Relaxed surfaces of MnMoO4 (C2/m)

Miller indices refer to the conventional cell with roughly a = 10.5 Å, b = 9.5 Å, c = 7.1 Å, beta = 106.3°. A slab's termination, or an adsorbate's site, needn't be the most stable one. Unless it was free, the lattice is the bulk crystal's, which may come from another functional.

A (110) slab with OH added as an adsorbate (1 H, 16 Mn, 16 Mo and 65 O atoms, net moment 1 μB), relaxed in r2SCAN+U with the first 28 atoms held:
98
Lattice="8.9698 0 0 0.1162 11.1041 0 0 0 26.8992" pbc="T T F"
O 8.18 0.671 6.45
O 2.144 0.77 6.376
O 3.755 6.221 6.448
O 6.683 6.33 6.381
O 0.708 3.334 6.54
O 3.627 3.45 6.521
O 5.247 8.892 6.533
O 8.173 9.002 6.516
O 4.966 0.84 6.668
O 6.827 3.272 6.668
O 0.536 6.386 6.663
O 2.402 8.818 6.702
Mn 5.36 4.754 6.757
Mn 2.025 4.929 6.844
Mn 0.933 10.307 6.758
Mn 6.568 10.481 6.84
Mo 3.482 1.7 7.062
Mo 8.289 2.383 7.087
Mo 8.027 7.254 7.061
Mo 3.871 7.931 7.094
O 3.226 1.763 8.798
O 8.451 2.202 8.822
O 5.541 4.699 8.793
O 7.777 7.321 8.797
O 4.061 7.736 8.825
O 1.087 10.268 8.795
O 1.968 5.294 8.857
O 6.511 10.838 8.854
Mo 5.777 4.463 10.51
Mo 1.348 10.034 10.507
Mo 1.593 5.184 10.564
Mo 6.128 10.74 10.56
O 1.46 3.395 10.85
O 5.985 8.956 10.849
O 2.804 9.134 10.813
O 4.481 0.418 10.873
Mn 3.074 1.962 10.883
Mn 8.706 2.114 10.864
O 7.244 3.589 10.857
O 9.031 5.966 10.863
Mn 7.61 7.508 10.854
Mn 4.27 7.664 10.871
O 4.426 3.511 11.119
O 8.953 9.098 11.128
O 1.366 0.599 11.277
O 5.88 6.134 11.281
O 7.29 0.609 11.398
O 2.883 6.144 11.396
O 7.458 7.756 13.024
O 8.854 2.222 13.142
O 2.894 2.265 13.182
O 4.441 7.771 13.173
O 1.34 4.85 13.301
O 5.931 10.376 13.332
Mn 6.051 6.248 13.53
O 1.306 7.956 13.547
O 3.104 10.328 13.49
Mn 1.509 0.69 13.572
Mn 7.143 0.866 13.584
O 7.483 4.746 13.595
O 4.322 4.938 13.636
Mn 2.709 6.411 13.587
O 8.899 10.513 13.572
O 5.646 2.371 13.889
Mo 8.962 3.886 13.921
Mo 8.742 8.73 13.855
Mo 4.542 9.45 13.922
Mo 4.128 3.206 14.1
O 1.888 0.536 15.584
O 7.283 0.942 15.632
O 0.237 3.637 15.632
O 6.257 6.214 15.565
O 2.52 6.634 15.629
O 8.358 8.618 15.559
O 4.711 9.265 15.654
O 3.643 3.271 15.799
Mo 1.941 0.42 17.329
Mo 6.82 1.069 17.321
Mo 6.406 5.974 17.291
O 5.284 1.898 17.444
Mo 2.264 6.68 17.367
Mn 8.28 8.99 17.572
Mn 0.415 3.622 17.675
O 7.881 5.111 17.682
Mn 4.943 9.157 17.695
Mn 3.771 3.367 17.769
O 5.029 4.954 17.789
O 0.804 7.582 17.778
O 0.6 10.648 17.82
O 2.044 2.162 17.887
O 2.071 4.95 17.892
O 6.705 10.437 17.906
O 3.465 10.612 17.856
O 6.52 7.665 17.968
O 8.033 2.087 18.112
O 3.638 7.555 18.06
O 3.869 3.266 19.546
H 4.495 3.925 19.872

A (110) slab with O added as an adsorbate (16 Mn, 16 Mo and 65 O atoms, net moment 2 μB), relaxed in r2SCAN+U with the first 28 atoms held:
97
Lattice="8.9698 0 0 0.1162 11.1041 0 0 0 26.8992" pbc="T T F"
O 8.18 0.671 6.45
O 2.144 0.77 6.376
O 3.755 6.221 6.448
O 6.683 6.33 6.381
O 0.708 3.334 6.54
O 3.627 3.45 6.521
O 5.247 8.892 6.533
O 8.173 9.002 6.516
O 4.966 0.84 6.668
O 6.827 3.272 6.668
O 0.536 6.386 6.663
O 2.402 8.818 6.702
Mn 5.36 4.754 6.757
Mn 2.025 4.929 6.844
Mn 0.933 10.307 6.758
Mn 6.568 10.481 6.84
Mo 3.482 1.7 7.062
Mo 8.289 2.383 7.087
Mo 8.027 7.254 7.061
Mo 3.871 7.931 7.094
O 3.226 1.763 8.798
O 8.451 2.202 8.822
O 5.541 4.699 8.793
O 7.777 7.321 8.797
O 4.061 7.736 8.825
O 1.087 10.268 8.795
O 1.968 5.294 8.857
O 6.511 10.838 8.854
Mo 5.781 4.478 10.51
Mo 1.348 10.019 10.506
Mo 1.581 5.19 10.562
Mo 6.137 10.736 10.561
O 1.44 3.404 10.845
O 7.231 3.577 10.845
O 2.821 9.143 10.814
O 4.494 0.42 10.867
Mn 3.067 1.957 10.855
Mn 8.698 2.111 10.867
O 9.016 5.964 10.871
Mn 7.618 7.517 10.885
Mn 4.278 7.664 10.871
O 6.002 8.952 10.862
O 4.407 3.549 11.12
O 8.977 9.061 11.13
O 1.338 0.585 11.279
O 5.907 6.151 11.275
O 7.313 0.585 11.4
O 2.853 6.169 11.404
O 2.916 2.212 13.024
O 8.87 2.216 13.175
O 4.427 7.77 13.153
O 7.44 7.81 13.171
O 1.38 4.824 13.33
O 5.888 10.394 13.341
Mn 1.511 0.696 13.528
O 7.527 4.773 13.518
O 3.049 10.288 13.508
Mn 7.137 0.859 13.591
O 5.73 2.4 13.563
O 4.346 4.962 13.564
Mn 6.049 6.242 13.568
Mn 2.707 6.418 13.591
O 8.868 10.498 13.659
Mo 4.197 3.182 13.862
Mo 8.97 3.893 13.93
O 1.216 7.93 13.896
Mo 4.515 9.441 13.918
Mo 8.662 8.758 14.099
O 1.894 0.659 15.54
O 6.999 1.079 15.638
O 3.808 3.088 15.563
O 6.355 6.08 15.584
O 2.779 6.484 15.648
O 4.683 9.218 15.643
O 0.183 3.697 15.659
O 8.161 8.801 15.793
Mo 1.916 0.429 17.273
Mo 6.429 5.948 17.329
Mo 2.318 6.63 17.334
Mo 6.714 1.094 17.37
O 0.786 7.494 17.472
Mn 3.725 3.415 17.579
O 5.219 1.95 17.742
Mn 0.372 3.607 17.705
Mn 4.946 9.147 17.679
O 0.584 10.573 17.653
O 4.999 5.036 17.84
O 7.868 5.07 17.839
Mn 8.346 8.962 17.791
O 3.454 10.634 17.771
O 1.987 2.125 17.946
O 2.107 4.904 17.926
O 6.486 7.673 17.903
O 6.671 10.442 17.873
O 8.035 2.02 18.093
O 3.556 7.616 18.11
O 8.402 8.809 19.418

A (110) slab with O2H added as an adsorbate (1 H, 16 Mn, 16 Mo and 66 O atoms, net moment 1 μB), relaxed in r2SCAN+U with the first 28 atoms held:
99
Lattice="8.9698 0 0 0.1162 11.1041 0 0 0 26.8992" pbc="T T F"
O 8.18 0.671 6.45
O 2.144 0.77 6.376
O 3.755 6.221 6.448
O 6.683 6.33 6.381
O 0.708 3.334 6.54
O 3.627 3.45 6.521
O 5.247 8.892 6.533
O 8.173 9.002 6.516
O 4.966 0.84 6.668
O 6.827 3.272 6.668
O 0.536 6.386 6.663
O 2.402 8.818 6.702
Mn 5.36 4.754 6.757
Mn 2.025 4.929 6.844
Mn 0.933 10.307 6.758
Mn 6.568 10.481 6.84
Mo 3.482 1.7 7.062
Mo 8.289 2.383 7.087
Mo 8.027 7.254 7.061
Mo 3.871 7.931 7.094
O 3.226 1.763 8.798
O 8.451 2.202 8.822
O 5.541 4.699 8.793
O 7.777 7.321 8.797
O 4.061 7.736 8.825
O 1.087 10.268 8.795
O 1.968 5.294 8.857
O 6.511 10.838 8.854
Mo 5.778 4.465 10.51
Mo 1.349 10.034 10.507
Mo 1.593 5.185 10.564
Mo 6.129 10.741 10.56
O 1.459 3.397 10.85
O 2.807 9.137 10.815
O 4.482 0.418 10.873
Mn 3.073 1.962 10.882
Mn 8.706 2.114 10.864
O 7.245 3.59 10.857
O 9.031 5.967 10.864
Mn 7.611 7.51 10.855
Mn 4.271 7.666 10.871
O 5.987 8.957 10.85
O 4.426 3.513 11.12
O 8.956 9.096 11.131
O 1.364 0.599 11.277
O 5.882 6.137 11.279
O 7.291 0.609 11.399
O 2.883 6.146 11.395
O 7.463 7.758 13.029
O 8.855 2.221 13.145
O 2.896 2.26 13.165
O 4.442 7.774 13.175
O 1.345 4.848 13.304
O 5.928 10.378 13.334
Mn 6.054 6.251 13.532
O 3.102 10.33 13.499
Mn 1.509 0.692 13.574
Mn 7.142 0.866 13.584
O 7.488 4.75 13.59
O 4.327 4.945 13.622
Mn 2.714 6.41 13.589
O 1.311 7.955 13.558
O 8.896 10.512 13.579
O 5.655 2.376 13.863
Mo 8.964 3.886 13.921
Mo 8.746 8.729 13.864
Mo 4.542 9.452 13.926
Mo 4.134 3.209 14.073
O 1.863 0.539 15.591
O 7.242 0.948 15.64
O 0.233 3.639 15.633
O 6.268 6.217 15.565
O 2.539 6.615 15.638
O 8.363 8.616 15.568
O 4.713 9.266 15.658
O 3.654 3.269 15.77
Mo 1.92 0.413 17.336
Mo 6.787 1.077 17.33
Mo 6.436 5.995 17.293
Mo 2.288 6.659 17.376
O 5.239 1.898 17.464
Mn 8.288 8.98 17.582
Mn 0.412 3.617 17.673
O 7.905 5.119 17.696
Mn 4.942 9.167 17.698
Mn 3.785 3.346 17.758
O 5.061 5.006 17.827
O 0.82 7.549 17.778
O 0.589 10.626 17.831
O 2.003 2.149 17.907
O 2.114 4.918 17.9
O 6.692 10.45 17.916
O 3.454 10.616 17.858
O 6.547 7.688 17.97
O 8.008 2.091 18.109
O 3.647 7.56 18.064
O 3.822 3.262 19.587
O 5.136 3.272 20.067
H 5.343 4.222 20.073

A (110) slab with O2H added as an adsorbate (1 H, 16 Mn, 16 Mo and 66 O atoms, net moment 1 μB), relaxed in r2SCAN+U with the first 28 atoms held:
99
Lattice="8.9698 0 0 0.1162 11.1041 0 0 0 26.8992" pbc="T T F"
O 8.18 0.671 6.45
O 2.144 0.77 6.376
O 3.755 6.221 6.448
O 6.683 6.33 6.381
O 0.708 3.334 6.54
O 3.627 3.45 6.521
O 5.247 8.892 6.533
O 8.173 9.002 6.516
O 4.966 0.84 6.668
O 6.827 3.272 6.668
O 0.536 6.386 6.663
O 2.402 8.818 6.702
Mn 5.36 4.754 6.757
Mn 2.025 4.929 6.844
Mn 0.933 10.307 6.758
Mn 6.568 10.481 6.84
Mo 3.482 1.7 7.062
Mo 8.289 2.383 7.087
Mo 8.027 7.254 7.061
Mo 3.871 7.931 7.094
O 3.226 1.763 8.798
O 8.451 2.202 8.822
O 5.541 4.699 8.793
O 7.777 7.321 8.797
O 4.061 7.736 8.825
O 1.087 10.268 8.795
O 1.968 5.294 8.857
O 6.511 10.838 8.854
Mo 5.779 4.477 10.51
Mo 1.349 10.021 10.506
Mo 1.582 5.19 10.562
Mo 6.137 10.737 10.561
O 1.441 3.404 10.845
O 7.231 3.579 10.847
O 2.822 9.147 10.819
O 4.494 0.421 10.869
Mn 3.066 1.956 10.856
Mn 8.698 2.112 10.867
O 9.018 5.964 10.87
Mn 7.617 7.515 10.882
Mn 4.278 7.666 10.87
O 6.002 8.952 10.861
O 4.406 3.548 11.122
O 8.978 9.06 11.129
O 1.339 0.587 11.277
O 5.904 6.15 11.276
O 7.312 0.588 11.396
O 2.856 6.168 11.404
O 2.912 2.212 13.03
O 8.869 2.219 13.177
O 4.429 7.773 13.154
O 7.448 7.803 13.157
O 1.377 4.828 13.327
O 5.899 10.39 13.337
Mn 1.51 0.698 13.538
O 7.523 4.773 13.524
O 3.064 10.307 13.529
Mn 7.14 0.86 13.592
O 5.729 2.397 13.562
O 4.349 4.959 13.572
Mn 6.05 6.244 13.57
Mn 2.712 6.416 13.59
O 8.873 10.501 13.626
Mo 4.197 3.179 13.865
Mo 8.969 3.896 13.931
O 1.231 7.937 13.875
Mo 4.524 9.443 13.922
Mo 8.674 8.762 14.07
O 1.787 0.62 15.567
O 6.985 1.069 15.642
O 3.809 3.073 15.568
O 6.368 6.099 15.591
O 2.793 6.481 15.645
O 4.705 9.215 15.644
O 0.188 3.701 15.66
O 8.179 8.818 15.763
Mo 1.904 0.43 17.303
Mo 6.439 5.963 17.334
Mo 2.336 6.623 17.333
Mo 6.712 1.102 17.377
O 0.792 7.457 17.46
Mn 3.732 3.423 17.582
Mn 0.383 3.611 17.703
Mn 4.94 9.163 17.681
O 5.23 1.977 17.761
O 5.003 5.059 17.84
O 7.867 5.067 17.84
Mn 8.314 8.902 17.751
O 0.624 10.569 17.817
O 3.47 10.657 17.769
O 2.126 4.895 17.927
O 6.519 7.695 17.911
O 6.66 10.459 17.892
O 1.995 2.133 17.96
O 8.051 2.016 18.084
O 3.562 7.628 18.109
O 8.369 8.801 19.579
O 0.719 8.795 20.042
H 0.938 9.741 20.05

A (110) slab (16 Mn, 16 Mo and 64 O atoms), relaxed in r2SCAN+U with the first 28 atoms held:
96
Lattice="8.9698 0 0 0.1162 11.1041 0 0 0 26.8992" pbc="T T F"
O 8.18 0.671 6.45
O 2.144 0.77 6.376
O 3.755 6.221 6.448
O 6.683 6.33 6.381
O 0.708 3.334 6.54
O 3.627 3.45 6.521
O 5.247 8.892 6.533
O 8.173 9.002 6.516
O 4.966 0.84 6.668
O 6.827 3.272 6.668
O 0.536 6.386 6.663
O 2.402 8.818 6.702
Mn 5.36 4.754 6.757
Mn 2.025 4.929 6.844
Mn 0.933 10.307 6.758
Mn 6.568 10.481 6.84
Mo 3.482 1.7 7.062
Mo 8.289 2.383 7.087
Mo 8.027 7.254 7.061
Mo 3.871 7.931 7.094
O 3.226 1.763 8.798
O 8.451 2.202 8.822
O 5.541 4.699 8.793
O 7.777 7.321 8.797
O 4.061 7.736 8.825
O 1.087 10.268 8.795
O 1.968 5.294 8.857
O 6.511 10.838 8.854
Mo 5.78 4.477 10.512
Mo 1.35 10.032 10.508
Mo 1.594 5.189 10.564
Mo 6.139 10.741 10.561
O 1.452 3.4 10.839
O 5.998 8.954 10.846
O 2.819 9.154 10.829
O 4.496 0.426 10.87
Mn 3.071 1.959 10.863
Mn 8.705 2.121 10.865
O 7.242 3.597 10.86
O 0.064 5.974 10.867
Mn 7.615 7.513 10.862
Mn 4.279 7.674 10.868
O 4.416 3.54 11.137
O 8.967 9.087 11.145
O 1.357 0.592 11.28
O 5.9 6.143 11.279
O 7.32 0.599 11.383
O 2.888 6.157 11.385
O 2.914 2.227 13.066
O 7.462 7.773 13.065
O 8.876 2.23 13.166
O 4.451 7.783 13.165
O 1.378 4.846 13.281
O 5.927 10.394 13.295
Mn 1.527 0.7 13.575
Mn 7.162 0.864 13.58
O 5.739 2.396 13.56
O 7.533 4.772 13.635
O 4.352 4.97 13.603
Mn 6.071 6.252 13.574
Mn 2.736 6.415 13.578
O 1.315 7.952 13.567
O 3.106 10.328 13.61
O 8.894 10.523 13.606
Mo 4.215 3.182 13.886
Mo 9.006 3.895 13.934
Mo 8.758 8.735 13.885
Mo 4.575 9.449 13.933
O 1.76 0.645 15.619
O 7.005 1.079 15.645
O 3.861 3.077 15.597
O 0.326 3.663 15.643
O 6.284 6.208 15.62
O 2.578 6.619 15.645
O 8.399 8.627 15.595
O 4.84 9.222 15.646
Mo 1.952 0.452 17.35
Mo 6.492 6.008 17.347
Mo 6.766 1.135 17.384
Mo 2.34 6.683 17.383
Mn 3.8 3.453 17.608
Mn 8.343 9.005 17.607
Mn 0.465 3.633 17.68
O 7.967 5.119 17.722
Mn 5.009 9.184 17.681
O 3.539 10.671 17.742
O 5.289 1.997 17.796
O 0.863 7.545 17.792
O 2.199 4.933 17.925
O 5.122 5.044 17.918
O 6.74 10.488 17.92
O 0.693 10.594 17.913
O 2.068 2.161 17.997
O 6.614 7.716 17.998
O 8.112 2.058 18.061
O 3.686 7.609 18.057
